Relaxed surfaces of La3B2N4 (Immm)

Miller indices refer to the conventional cell with roughly a = 3.6 Å, b = 6.4 Å, c = 11.0 Å. A slab's termination, or an adsorbate's site, needn't be the most stable one. Unless it was free, the lattice is the bulk crystal's, which may come from another functional.

A (001) slab (6 B, 9 La and 12 N atoms), relaxed in r2SCAN+rVV10:
27
Lattice="3.6154 0 0 0 6.4082 0 0 0 31.0283" pbc="T T F"
La 1.808 0 8.021
N 0 1.543 8.745
N 0 4.865 8.745
La 1.808 3.204 9.846
B 0 0.908 10.081
B 0 5.5 10.081
N 0 1.653 11.33
N 0 4.755 11.33
La 1.808 0 12.232
La 0 3.204 13.293
N 1.808 1.573 14.228
N 1.808 4.836 14.228
La 0 0 15.514
B 1.808 2.294 15.514
B 1.808 4.115 15.514
N 1.808 1.573 16.8
N 1.808 4.836 16.8
La 0 3.204 17.735
La 1.808 0 18.796
N 0 1.653 19.698
N 0 4.755 19.698
B 0 0.908 20.948
B 0 5.5 20.948
La 1.808 3.204 21.182
N 0 1.543 22.283
N 0 4.865 22.283
La 1.808 0 23.008

A (011) slab (12 B, 18 La and 24 N atoms), relaxed in r2SCAN+rVV10:
54
Lattice="6.6069 0 0 -1.9785 6.9549 0 0 0 32.2421" pbc="T T F"
La 0.453 0.149 7.981
N 1.57 2.105 8.633
N 0.422 6.003 8.647
La 2.299 4.423 9.485
La 3.504 0.992 9.618
N 4.757 5.281 9.727
N 5.927 1.5 9.773
B 0.668 2.064 9.793
B -0.398 5.522 9.777
N 2.927 2.78 11.339
N 1.924 6.123 11.348
B 1.504 2.358 11.389
B 0.499 5.727 11.393
La 5.381 3.418 11.626
La 4.365 6.863 11.738
N 0.78 2.131 12.647
N -0.222 5.533 12.656
La 3.106 0.887 13.374
La 2.131 4.361 13.369
N 4.452 3.132 14.05
N 3.451 6.631 14.067
La -0.118 1.852 15.005
La -1.102 5.316 15.014
B 3.732 2.937 15.329
B 2.736 6.421 15.34
N 2.313 2.526 15.353
N 1.314 6.024 15.356
N 0.413 0.106 16.886
B 4.602 3.193 16.913
N -0.586 3.603 16.889
B 3.619 6.664 16.902
La 2.829 0.814 17.228
La 1.846 4.277 17.237
N 3.882 2.997 18.192
N 2.905 6.454 18.175
La -0.403 1.769 18.873
La -1.379 5.243 18.869
N 1.949 0.597 19.586
N 0.948 3.998 19.595
La 1.991 6.222 20.504
La 2.953 2.712 20.616
B 1.228 0.403 20.849
N 6.41 0.007 20.894
N 5.408 3.35 20.903
B 0.224 3.772 20.853
B 1.059 4.066 22.449
B 2.126 0.607 22.465
N 3.577 0.849 22.515
N 2.407 4.63 22.469
La 4.831 5.137 22.624
La 6.035 1.707 22.757
N 1.305 0.126 23.595
N 0.157 4.025 23.609
La 1.274 5.981 24.261

A (116) slab (14 B, 21 La and 28 N atoms), relaxed in r2SCAN+rVV10:
63
Lattice="7.3578 0 0 1.6508 10.9249 0 0 0 28.1612" pbc="T T F"
N 5.514 2.595 8.197
La 6.516 0.544 8.355
N 1.295 1.296 8.93
La 3.465 2.358 9.247
B 6.286 3.155 9.239
N 5.83 10.91 9.482
B 0.68 2.335 9.708
La 6.372 8.627 9.898
N 5.988 4.265 10.122
N 8.544 9.655 10.212
La 0.812 5.318 10.517
B 4.754 0.412 10.776
N 1.371 3.045 10.774
La 3.481 10.643 10.798
N 4.167 8.257 10.993
B 7.985 10.599 11.204
La 4.646 5.831 11.461
N 4.076 1.407 11.618
N 6.921 6.94 11.784
La 6.429 2.521 12.068
B 4.722 8.603 12.321
N 2.274 5.598 12.522
La 1.797 8.231 12.453
N 8.66 10.906 12.47
B 6.283 7.876 12.76
La 2.768 3.072 12.955
N 4.045 9.537 13.234
N 5.1 4.19 13.373
La 6.334 10.71 13.629
B 2.898 5.902 13.846
N 6.921 8.201 14.044
N 0.437 2.825 14.117
La 7.358 5.513 14.081
B 4.459 5.125 14.315
La 1.024 0.317 14.533
N 2.258 6.836 14.788
N 3.313 1.49 14.927
La 4.59 7.955 15.206
B 1.074 3.15 15.401
N 5.083 5.429 15.639
N 6.055 0.12 15.691
La 5.561 2.795 15.708
B 2.635 2.424 15.841
La 8.286 8.506 16.093
N 7.795 4.087 16.377
N 3.281 9.62 16.544
La 2.712 5.195 16.7
B 6.731 0.428 16.957
N 3.191 2.77 17.168
La 3.876 0.383 17.363
N 5.987 7.982 17.387
B 2.604 10.614 17.385
La 6.546 5.709 17.644
N 6.171 1.371 17.949
N 1.37 6.762 18.04
La 0.985 2.4 18.263
B 6.677 8.692 18.453
N 1.528 0.117 18.679
B 8.43 7.871 18.922
La 3.893 8.669 18.914
N 6.063 9.73 19.231
La 8.2 10.483 19.806
N 1.844 8.432 19.964

A (123) slab (12 B, 18 La and 24 N atoms), relaxed in r2SCAN+rVV10 with the first 21 atoms held:
54
Lattice="6.6069 0 0 1.1293 9.5956 0 0 0 29.1204" pbc="T T F"
B 3.129 1.75 12.12
La 3.639 8.523 12.555
B 3.02 5.7 12.989
N 4.44 6.016 13.242
N 3.847 1.182 13.278
La 6.86 6.781 13.351
La 4.907 3.509 13.764
N 1.313 9.108 13.837
N 0.72 4.275 13.873
B 2.139 4.59 14.126
La 1.521 1.768 14.56
B 2.031 8.541 14.994
N 3.451 8.856 15.248
N 2.858 4.023 15.284
La 4.741 0.027 15.356
N 5.801 2.353 15.842
La 3.918 6.35 15.77
N 6.338 7.116 15.878
B 1.15 7.431 16.132
La 7.138 4.609 16.566
B 6.52 1.786 17
N 4.206 0.904 8.081
La 5.305 2.692 8.545
B 4.973 0.056 8.981
N 6.384 0.35 9.291
La 2.242 0.95 9.371
N 3.321 3.4 9.808
La 1.423 7.51 9.777
N 3.781 8.128 9.933
B 5.22 8.45 10.074
La 4.461 5.716 10.639
B 4.022 2.868 10.993
N 5.463 3.208 11.182
N 6.008 7.852 11.182
La 1.273 3.849 11.387
La 5.891 0.665 11.793
N 2.292 6.239 11.796
N 1.699 1.443 11.871
N 1.323 2.119 17.313
N 1.895 6.916 17.324
La 3.727 2.84 17.371
La 2.948 9.281 17.696
N 4.235 0.258 17.817
B 5.616 0.635 18.123
N 4.655 5.186 18.072
La 6.343 7.584 18.517
N 6.475 0.032 19.148
B 5.603 4.753 19.114
N 6.999 5.083 19.074
La 2.606 5.683 19.324
La 0.507 2.354 19.758
N 2.7 3.16 20.023
B 3.963 3.36 20.288
N 5.216 3.826 20.254

A (213) slab (14 B, 21 La and 28 N atoms), relaxed in r2SCAN+rVV10 with the first 26 atoms held:
63
Lattice="6.6069 0 0 -1.3805 12.2482 0 0 0 26.9724" pbc="T T F"
N 0.348 3.098 11.296
La 4.516 10.266 11.291
B 4.01 0.307 11.692
N 0.329 10.879 11.762
N 5.429 0.457 12.068
B 1.748 11.03 12.138
La 1.242 1.071 12.539
N 5.41 8.238 12.534
La 4.628 2.979 12.701
La 1.408 4.886 12.863
N 2.467 9.967 12.868
N 3.828 5.5 13.333
B -0.479 7.176 13.263
N 0.941 7.326 13.639
B 5.247 5.65 13.709
N 2.302 2.859 14.105
La 3.36 7.94 14.11
La 0.14 9.847 14.272
N 5.966 4.588 14.439
La 3.527 11.755 14.434
B 3.02 1.796 14.835
N 0.72 0.121 14.905
N 4.44 1.947 15.21
B 2.139 0.271 15.28
La 0.253 2.56 15.681
N 4.42 9.728 15.676
La 1.913 6.995 8.245
La 5.528 8.829 8.203
N 4.284 0.073 8.252
N 1.294 9.267 8.595
B 3.633 11.128 8.586
N 5.064 11.094 8.942
B 2.716 9.521 8.952
La 0.951 11.647 9.32
N -0.162 6.813 9.387
La 5.48 1.458 9.575
N 3.496 8.415 9.567
La 2.467 3.389 9.838
B 0.457 5.67 10.105
N 4.763 3.935 10.251
N 1.924 5.765 10.401
B -0.413 4.144 10.558
N 3.281 1.359 10.943
La 4.412 6.387 10.894
La 1.107 8.392 11.252
La 3.682 4.572 15.748
La 0.417 6.464 16.063
N 1.476 11.456 16.05
N 2.879 7.07 16.406
B 5.178 8.645 16.396
N 0.008 8.885 16.74
B 4.286 7.129 16.835
La 2.376 9.34 17.138
La -0.69 11.164 17.276
N 1.029 4.382 17.41
N 5.007 5.981 17.392
La 3.72 1.175 17.632
B 2.15 3.936 17.979
N 5.944 1.995 18.279
N 3.385 3.51 18.253
B 0.497 1.407 18.609
N 1.597 0.668 18.697
La 5.555 4.376 18.823

A (101) slab (12 B, 18 La and 24 N atoms), relaxed in r2SCAN+rVV10:
54
Lattice="6.4082 0 0 0 11.5558 0 0 0 25.9418" pbc="T T F"
La 0 11.334 8.139
La 3.204 2.44 8.502
La 0 7.775 8.629
N 1.483 9.75 9.135
N 4.925 9.75 9.135
N 1.643 3.931 9.342
N 4.766 3.931 9.342
B 0.941 5.196 9.475
B 5.468 5.196 9.475
B 2.3 10.932 9.493
B 4.108 10.932 9.493
N 1.637 0.68 9.732
N 4.771 0.68 9.732
N 1.528 6.456 9.967
N 4.88 6.456 9.967
La 3.204 8.365 10.416
La 0 2.557 10.554
La 3.204 4.789 11.091
La 0 10.344 11.44
La 3.204 0.991 11.904
La 0 6.737 12.021
N 1.582 8.65 12.521
N 4.826 8.65 12.521
N 1.621 2.834 12.609
N 4.787 2.834 12.609
B 2.302 9.871 12.948
B 4.106 9.871 12.948
B 0.902 4.069 12.994
B 5.507 4.069 12.994
N 1.583 11.106 13.333
N 4.825 11.106 13.333
N 1.622 5.29 13.421
N 4.786 5.29 13.421
La 3.204 7.203 13.921
La 0 1.394 14.038
La 3.204 3.596 14.502
La 0 9.151 14.85
La 3.204 11.384 15.388
La 0 5.576 15.526
N 1.676 7.485 15.975
N 4.732 7.485 15.975
N 1.567 1.705 16.21
N 4.841 1.705 16.21
B 0.904 3.008 16.449
B 5.504 3.008 16.449
B 2.264 8.744 16.466
B 4.145 8.744 16.466
N 1.562 10.009 16.6
N 4.847 10.009 16.6
N 1.721 4.19 16.807
N 4.687 4.19 16.807
La 3.204 6.166 17.313
La 0 11.5 17.439
La 3.204 2.607 17.803

A (211) slab (12 B, 18 La and 24 N atoms), relaxed in r2SCAN+rVV10:
54
Lattice="6.6069 0 0 -0.5979 11.1993 0 0 0 25.4785" pbc="T T F"
N 1.031 6.331 7.761
B 2.129 7.103 7.814
La 0.537 3.945 7.936
N 3.237 7.732 8.232
La 6.439 0.059 8.754
N 2.641 3.717 8.844
La 5.658 7.216 8.877
B 4.096 3.725 9.051
N 4.942 4.929 9.099
B 4.989 2.19 9.521
N 4.395 0.837 9.604
N 6.456 2.303 9.745
La 2.799 9.673 9.667
La 2.577 5.823 10.183
N 5.185 9.415 10.279
La 2.309 2.012 10.602
B 0.013 9.512 10.701
N 0.687 10.849 10.69
N 0.174 6.753 11.189
B 0.892 8.048 11.18
La 5.923 4.363 11.367
N 2.317 8.161 11.627
La 5.592 0.526 12.021
N 1.717 4.156 12.099
La 4.773 7.881 12.386
B 3.139 4.217 12.506
N 3.854 5.524 12.509
N 3.284 1.403 12.97
B 3.999 2.71 12.972
La 1.768 10.245 13.092
N 5.421 2.771 13.379
La 1.546 6.401 13.458
N 4.224 9.965 13.852
La 1.215 2.563 14.111
N 0.357 0.174 14.29
B 5.648 10.078 14.299
N 5.854 7.277 14.788
B -0.079 8.614 14.777
La 4.829 4.915 14.876
N 1.355 8.711 15.2
La 4.561 1.104 15.296
N 0.682 4.623 15.734
La 3.741 8.453 15.811
N 2.744 6.089 15.875
B 2.15 4.736 15.958
N 2.196 1.997 16.379
B 3.042 3.201 16.427
N 4.497 3.209 16.634
La 0.882 10.91 16.602
La 0.699 6.868 16.724
N 3.304 10.393 17.247
La -0.006 2.982 17.542
N 6.107 0.596 17.717
B 4.411 11.023 17.664

A (114) slab (10 B, 15 La and 20 N atoms), relaxed in r2SCAN+rVV10:
45
Lattice="7.3578 0 0 -0.1258 8.3533 0 0 0 26.9083" pbc="T T F"
N 5.589 3.26 8.169
La 6.555 1.295 8.666
B 6.372 4.002 9.108
N 1.339 2.137 9.15
La 3.548 3.23 9.258
B 0.702 3.307 9.713
N 5.971 5.223 9.795
N 4.266 0.984 9.896
La 0.801 6.311 10.011
N 1.375 4.099 10.75
La 4.657 7.047 10.791
N 6.906 8.165 10.923
B 4.828 1.57 11.122
La 1.91 1.161 11.386
B 6.395 0.926 11.696
N 4.133 2.68 11.823
N 2.275 6.993 11.912
La 6.439 3.893 12.045
La 2.79 4.603 12.823
N 7.038 1.478 12.902
N 5.1 5.796 12.986
B 2.895 7.536 13.164
La 0 7.211 13.454
B 4.463 6.885 13.745
N 2.384 0.272 13.922
N 0.446 4.59 14.007
La 4.694 1.465 14.085
La 1.045 2.175 14.863
N 5.083 7.429 14.996
N 3.35 3.388 15.085
B 1.088 5.142 15.212
La 5.574 4.907 15.523
B 2.656 4.498 15.786
N 0.452 6.256 15.986
La 2.701 7.374 16.117
N 6.109 1.969 16.159
La 6.557 8.11 16.898
N 3.217 5.084 17.013
N 1.512 0.845 17.113
B 6.782 2.761 17.195
La 3.935 2.838 17.65
B 1.112 2.066 17.801
N 6.145 3.931 17.758
La 0.928 4.773 18.243
N 1.895 2.808 18.74
